Relaxed structures: R-3m RbSmO2(10-14) on Fd-3m Si(110)

3 cells of RbSmO2(10-14) on 4 of Si(110), with [20-2-1] along [1-10]; the film is strained by +1.4% and −0.3% in the plane and +0.0% along its normal. The learned potential PET-MAD placed the film on the substrate, for up to three pairs of terminations. DFT then relaxed up to 6 Å on each side of the interface, with the rest of the substrate held and the rest of the film rigid, and the same atoms of each slab alone.

The interface (8 H, 42 O, 21 Rb, 96 Si and 21 Sm atoms), relaxed in r2SCAN+rVV10:
188
Lattice="7.6806 0 0 0 10.862 0 0 0 56" pbc="T T F"
H 0.008 2.223 7.54
H 3.848 2.223 7.54
H 1.932 4.58 7.54
H 5.772 4.58 7.54
H 0.008 7.654 7.54
H 3.848 7.654 7.54
H 1.932 10.011 7.54
H 5.772 10.011 7.54
Si 1.927 0.02 8.756
Si 5.768 0.02 8.756
Si 0.008 1.355 8.757
Si 3.849 1.355 8.757
Si 1.927 5.451 8.756
Si 5.768 5.451 8.756
Si 0.008 6.786 8.757
Si 3.849 6.786 8.757
Si 0.006 2.723 10.656
Si 3.846 2.723 10.656
Si 1.927 4.077 10.655
Si 5.767 4.077 10.655
Si 0.006 8.154 10.656
Si 3.846 8.154 10.656
Si 1.927 9.508 10.655
Si 5.767 9.508 10.655
Si 1.922 0.004 12.57
Si 5.763 0.004 12.57
Si 0.004 1.359 12.568
Si 3.844 1.359 12.568
Si 1.922 5.435 12.57
Si 5.763 5.435 12.57
Si 0.004 6.79 12.568
Si 3.844 6.79 12.568
Si 0 2.716 14.483
Si 3.84 2.716 14.483
Si 1.92 4.073 14.483
Si 5.76 4.073 14.483
Si 0 8.146 14.483
Si 3.84 8.146 14.483
Si 1.92 9.504 14.483
Si 5.76 9.504 14.483
Si 1.92 0 16.403
Si 5.76 0 16.403
Si 0 1.358 16.403
Si 3.84 1.358 16.403
Si 1.92 5.431 16.403
Si 5.76 5.431 16.403
Si 0 6.789 16.403
Si 3.84 6.789 16.403
Si 0 2.716 18.323
Si 3.84 2.716 18.323
Si 1.92 4.073 18.323
Si 5.76 4.073 18.323
Si 0 8.146 18.323
Si 3.84 8.146 18.323
Si 1.92 9.504 18.323
Si 5.76 9.504 18.323
Si 1.92 0 20.244
Si 5.76 0 20.244
Si 0 1.358 20.244
Si 3.84 1.358 20.244
Si 1.92 5.431 20.244
Si 5.76 5.431 20.244
Si 0 6.789 20.244
Si 3.84 6.789 20.244
Si 0 2.716 22.164
Si 3.84 2.716 22.164
Si 1.92 4.073 22.164
Si 5.76 4.073 22.164
Si 0 8.146 22.164
Si 3.84 8.146 22.164
Si 1.92 9.504 22.164
Si 5.76 9.504 22.164
Si 1.92 0 24.084
Si 5.76 0 24.084
Si 0 1.358 24.084
Si 3.84 1.358 24.084
Si 1.92 5.431 24.084
Si 5.76 5.431 24.084
Si 0 6.789 24.084
Si 3.84 6.789 24.084
Si 5.784 9.462 25.947
Si 7.657 2.773 26.007
Si 5.713 4.119 26.045
Si 0.019 8.132 25.972
Si 3.833 8.154 25.975
Si 1.927 9.503 25.986
Si 3.851 2.66 26.104
Si 1.913 4.111 26.07
Si 0.098 1.276 27.863
Si 5.668 5.53 27.948
Si 3.744 6.891 27.935
Si 5.972 10.65 27.949
Si 2.001 10.8 27.926
Si 3.99 1.18 28.046
Si 1.849 5.504 28.013
Si 7.544 6.924 27.978
Si 0.104 3.125 29.234
Si 7.088 8.919 29.328
Si 5.814 4.154 29.82
Si 4.026 2.619 29.892
Si 2.084 4.079 29.906
Si 3.189 8.059 29.878
Si 1.578 9.799 30.002
Si 5.096 8.942 30.641
O 4.169 1.931 31.428
Rb 6.994 0.779 31.741
Rb 7.67 7.335 32.223
O 5.061 9.443 32.213
Sm 2.993 0.152 32.643
Sm 3.339 3.875 32.833
Rb 7.409 4.052 32.788
O 4.883 5.492 32.98
Sm 3.508 7.26 32.984
O 1.745 1.96 33.144
O 1.973 5.648 33.219
O 1.991 9.071 33.19
O 3.363 0.184 34.955
O 3.351 3.699 35.136
Rb 5.821 9.216 35.168
O 3.42 7.406 35.266
Sm 1.787 1.938 35.428
Rb 5.733 1.913 35.424
Sm 1.827 5.577 35.529
Rb 5.71 5.577 35.521
Sm 1.823 9.192 35.451
O 0.299 0.129 35.734
O 0.304 3.779 35.709
O 0.341 7.374 35.709
O 1.689 2.006 37.847
O 1.689 5.627 37.847
O 1.689 9.248 37.847
Sm 0.202 0.108 38.073
Rb 4.041 0.11 38.075
Sm 0.202 3.729 38.073
Rb 4.041 3.73 38.075
Sm 0.202 7.349 38.073
Rb 4.041 7.351 38.075
O 6.392 1.831 38.299
O 6.392 5.452 38.299
O 6.392 9.073 38.299
O 0.037 0.196 40.459
O 0.037 3.817 40.459
O 0.037 7.437 40.459
Rb 2.388 1.92 40.687
Sm 6.23 1.918 40.685
Rb 2.388 5.541 40.687
Sm 6.23 5.539 40.685
Rb 2.388 9.161 40.687
Sm 6.23 9.16 40.685
O 4.739 0.021 40.911
O 4.739 3.642 40.911
O 4.739 7.263 40.911
O 6.065 2.006 43.071
O 6.065 5.627 43.071
O 6.065 9.248 43.071
Rb 0.736 0.11 43.298
Sm 4.578 0.108 43.296
Rb 0.736 3.73 43.298
Sm 4.578 3.729 43.296
Sm 4.578 7.349 43.296
Rb 0.736 7.351 43.298
O 3.087 1.831 43.522
O 3.087 5.452 43.522
O 3.087 9.073 43.522
O 4.478 0.073 45.572
O 4.478 3.693 45.572
O 4.478 7.314 45.572
Sm 3.038 1.881 45.84
Rb 6.757 1.887 45.83
Sm 3.038 5.501 45.84
Rb 6.757 5.508 45.83
Sm 3.038 9.122 45.84
Rb 6.757 9.128 45.83
O 1.514 0.071 46.041
O 1.514 3.692 46.041
O 1.514 7.312 46.041
O 2.881 1.874 48.087
O 2.881 5.495 48.087
O 2.881 9.116 48.087
Sm 1.309 0.073 48.191
Sm 1.309 3.694 48.191
Sm 1.309 7.314 48.191
O 7.641 1.878 48.434
O 7.641 5.499 48.434
O 7.641 9.12 48.434
Rb 5.176 0.068 48.685
Rb 5.176 3.689 48.685
Rb 5.176 7.31 48.685

The strained slab of R-3m RbSmO2(10-14) alone (42 O, 21 Rb and 21 Sm atoms), relaxed in r2SCAN+rVV10:
84
Lattice="7.6806 0 0 0 10.862 0 0 0 30.24" pbc="T T F"
Rb 7.425 0.084 7.052
Rb 7.425 3.705 7.051
Rb 7.425 7.326 7.051
O 5.041 1.895 7.25
O 5.041 5.516 7.249
O 5.041 9.137 7.249
Sm 3.628 0.085 7.456
Sm 3.628 3.705 7.456
Sm 3.628 7.326 7.455
O 2.027 1.897 7.562
O 2.027 5.518 7.562
O 2.027 9.139 7.562
O 3.425 0.085 9.679
O 3.425 3.706 9.679
O 3.425 7.326 9.679
Sm 1.837 1.895 9.883
Rb 5.773 1.889 9.928
Sm 1.837 5.516 9.883
Rb 5.773 5.509 9.928
Sm 1.837 9.137 9.883
Rb 5.773 9.13 9.928
O 0.355 0.085 10.121
O 0.355 3.705 10.122
O 0.355 7.326 10.122
O 1.742 1.95 12.28
O 1.742 5.571 12.28
O 1.742 9.192 12.28
Sm 0.255 0.052 12.505
Rb 4.093 0.054 12.508
Sm 0.255 3.673 12.505
Rb 4.093 3.675 12.508
Sm 0.255 7.294 12.505
Rb 4.093 7.295 12.508
O 6.445 1.776 12.732
O 6.445 5.396 12.732
O 6.445 9.017 12.732
O 0.09 0.14 14.891
O 0.09 3.761 14.891
O 0.09 7.381 14.891
Rb 2.441 1.864 15.119
Sm 6.283 1.863 15.117
Rb 2.441 5.485 15.119
Sm 6.283 5.483 15.117
Rb 2.441 9.106 15.119
Sm 6.283 9.104 15.117
O 4.792 3.586 15.343
O 4.792 7.207 15.343
O 4.792 10.827 15.343
O 6.118 1.95 17.503
O 6.118 5.571 17.503
O 6.118 9.192 17.503
Rb 0.789 0.054 17.731
Sm 4.631 0.052 17.728
Rb 0.789 3.675 17.731
Sm 4.631 3.673 17.728
Rb 0.789 7.295 17.731
Sm 4.631 7.294 17.728
O 3.14 1.776 17.955
O 3.14 5.396 17.955
O 3.14 9.017 17.955
O 4.531 0.017 20.004
O 4.531 3.638 20.004
O 4.531 7.258 20.004
Sm 3.091 1.825 20.273
Rb 6.81 1.831 20.262
Sm 3.091 5.446 20.273
Rb 6.81 5.452 20.262
Sm 3.091 9.066 20.273
Rb 6.81 9.073 20.262
O 1.567 0.015 20.473
O 1.567 3.636 20.473
O 1.567 7.256 20.473
O 2.934 1.819 22.519
O 2.934 5.439 22.519
O 2.934 9.06 22.519
Sm 1.361 0.017 22.623
Sm 1.361 3.638 22.623
Sm 1.361 7.259 22.623
O 0.013 1.823 22.867
O 0.013 5.443 22.867
O 0.013 9.064 22.867
Rb 5.229 0.013 23.117
Rb 5.229 3.633 23.117
Rb 5.229 7.254 23.117
